Relaxed surfaces of Tb2Ge2O7 (C2/m)

Miller indices refer to the conventional cell with roughly a = 6.9 Å, b = 9.2 Å, c = 5.0 Å, beta = 101.8°. A slab's termination, or an adsorbate's site, needn't be the most stable one. Unless it was free, the lattice is the bulk crystal's, which may come from another functional.

A (20-1) slab (16 Ge, 56 O and 16 Tb atoms), relaxed in r2SCAN with the first 34 atoms held:
88
Lattice="7.123 0 0 -2.4581 14.0323 0 0 0 27.9088" pbc="T T F"
O 4.824 1.932 12.173
Ge 3.49 3.052 12.247
O 3.594 8.948 12.173
Ge 2.261 10.068 12.247
Tb -0.082 2.402 12.388
Tb 3.514 6.682 12.388
Tb -1.311 9.418 12.388
Tb 2.285 13.698 12.388
Ge -0.058 6.032 12.53
Ge -1.287 13.048 12.53
O 6.961 0.136 12.604
O 5.732 7.153 12.604
O -0.437 4.469 13.222
O 1.417 6.675 13.222
O -1.666 11.485 13.222
O 0.187 13.692 13.222
O 3.189 3.305 13.954
O 1.96 10.321 13.954
O -0.309 2.141 14.687
O 3.732 6.951 14.687
O -1.538 9.157 14.687
O 2.503 13.967 14.687
O -0.583 6.474 15.305
O -1.812 13.49 15.305
Ge 6.435 0.578 15.379
Ge 5.206 7.594 15.379
Tb -0.664 4.208 15.521
Tb 1.634 6.944 15.521
Tb -1.893 11.224 15.521
Tb 0.405 13.96 15.521
Ge 2.888 3.558 15.662
O 1.554 4.678 15.736
Ge 1.659 10.574 15.662
O 0.325 11.695 15.736
O 5.609 0.328 7.939
O 6.025 5.146 8.622
O 1.923 0.183 8.695
O 0.772 7.315 8.653
O 0.586 11.523 8.714
O 4.832 11.836 8.708
O 1.801 4.529 8.766
Tb 2.764 12.371 8.976
Ge 0.472 5.674 9.128
O 4 2.616 9.184
O 2.751 9.712 9.229
Ge -0.804 12.577 9.162
Ge 5.284 1.369 9.274
Tb 1.7 2.193 9.266
Tb 4.04 4.839 9.297
Tb 0.522 9.334 9.29
Ge 3.91 8.703 9.927
O 6.717 2.128 10.043
O 3.655 7.013 10.108
O -1.58 9.166 10.126
O 4.687 0.029 10.286
O 0.5 5.604 10.925
O -0.744 12.475 10.951
O 2.014 2.471 11.5
O 3.878 4.623 11.538
O 0.818 9.344 11.539
O 2.636 11.585 11.497
O 2.512 2.041 16.412
O 4.33 4.283 16.37
O 1.27 9.004 16.371
O 3.134 11.156 16.408
O 5.893 1.151 16.958
O 4.648 8.023 16.984
O 0.461 13.597 17.623
O -0.395 4.46 17.782
O 1.493 6.613 17.801
O -1.569 11.498 17.866
Ge 1.238 4.923 17.982
Tb 4.626 4.292 18.619
Tb 1.108 8.788 18.612
Tb 3.448 11.433 18.643
Ge -0.136 12.257 18.635
Ge 5.952 1.049 18.747
O 2.397 3.915 18.679
O 1.148 11.01 18.725
Ge 4.677 7.952 18.781
Tb 2.384 1.255 18.933
O 3.347 9.097 19.143
O 0.316 1.791 19.201
O 4.562 2.104 19.195
O 3.225 13.443 19.214
O 4.376 6.311 19.256
O -0.876 8.48 19.287
O -0.461 13.298 19.97

A (132) slab (12 Ge, 42 O and 12 Tb atoms), relaxed in r2SCAN with the first 22 atoms held:
66
Lattice="8.0775 0 0 3.352 11.0141 0 0 0 24.8791" pbc="T T F"
O 3.352 7.743 11.209
O 1.019 0.502 11.309
O 1.43 3.368 11.285
Tb 2.997 1.721 11.41
Ge 7.545 1.297 11.47
O 6.33 0.038 11.56
Ge 8.467 9.793 11.65
Tb 4.937 9.369 11.709
O 6.505 7.721 11.834
O 6.915 10.587 11.811
O 4.582 3.346 11.911
O 7.463 2.199 12.968
O 8.892 8.838 13.045
O 8.482 5.972 13.068
Ge 6.93 6.766 13.229
Tb 2.382 7.19 13.17
O 5.715 5.507 13.319
Ge 4.499 4.248 13.409
Tb 9.048 3.824 13.469
O 2.537 2.177 13.594
O 2.948 5.042 13.57
O 3.967 8.816 13.67
O 4.746 10.858 7.485
O 6.024 2.522 7.657
O 7.037 8.366 7.673
O 7.496 10.864 7.671
Ge 6.013 9.828 8.039
Tb 8.184 1.575 8.085
Tb 9.201 9.077 8.14
Ge 5.155 1.152 8.319
O 2.78 7.745 8.317
O 6.56 0.059 8.5
O 1.279 3.331 8.474
O 4.826 5.97 9.531
O 4.249 1.911 9.596
O 5.499 9.141 9.578
Ge 3.28 6.841 9.697
Tb 6.769 7.208 9.682
Tb 5.551 3.801 9.859
Ge 9.063 4.308 9.868
O 7.439 5.036 9.854
O 7.22 2.262 10.071
O 1.96 5.748 10.079
O 8.495 8.814 10.168
O 6.902 7.745 14.711
O 4.825 3.283 14.808
O 5.359 10.811 14.8
O 4.606 0.509 15.025
Ge 2.981 1.237 15.011
Tb 6.494 1.744 15.02
Tb 8.628 9.351 15.197
Ge 4.039 9.718 15.182
O 7.795 3.634 15.284
O 9.898 7.418 15.301
O 10.571 10.589 15.348
O 2.688 2.214 16.405
O 5.485 5.486 16.379
Ge 6.889 4.393 16.56
O 4.539 8.814 16.562
Tb 6.196 7.482 16.739
Tb 3.861 3.969 16.794
Ge 9.383 6.731 16.84
O 6.021 3.022 17.222
O 7.901 5.695 17.208
O 8.359 8.193 17.206
O 2.573 5.701 17.394

A (111) slab (8 Ge, 28 O and 8 Tb atoms), relaxed in r2SCAN:
44
Lattice="5.7781 0 0 0.8599 8.0316 0 0 0 28.0618" pbc="T T F"
O 4.039 1.042 7.838
O 3.714 4.745 8.305
Tb 5.142 3.067 8.431
O 1.101 6.275 8.403
Ge 5.989 7.826 8.625
O 0.57 1.01 8.823
O 1.38 3.515 9.149
Ge 2.252 5.061 9.188
Tb 2.514 1.3 9.614
O 4.832 7.557 9.897
O 4.132 2.679 10.321
O 2.574 5.442 10.893
O 2.062 0.453 11.642
Tb 4.38 6.629 11.777
Ge 4.476 3.091 11.975
O 5.356 4.595 12.001
O 5.521 1.886 12.664
O 6.386 7.071 12.726
Ge 0.767 0.458 12.817
Tb 1.576 4.933 12.937
O 3.079 3.186 13.011
O 3.15 6.371 13.634
O 1.373 0.794 14.428
Tb 2.946 2.232 15.125
O 1.444 3.978 15.051
Ge 3.756 6.707 15.244
O 3.914 0.093 15.336
O 4.78 5.278 15.398
O 4.944 2.57 16.061
Ge 5.824 4.073 16.086
Tb 0.143 0.536 16.284
O 2.461 6.712 16.42
O 1.949 1.722 17.169
O 6.169 4.486 17.741
O 6.329 7.639 18.165
Tb 2.009 5.865 18.448
Ge 2.271 2.104 18.874
O 3.142 3.65 18.912
O 3.953 6.155 19.238
Ge 5.172 7.371 19.437
Tb 5.158 4.098 19.63
O 3.421 0.89 19.659
O 0.808 2.42 19.757
O 6.262 6.123 20.224
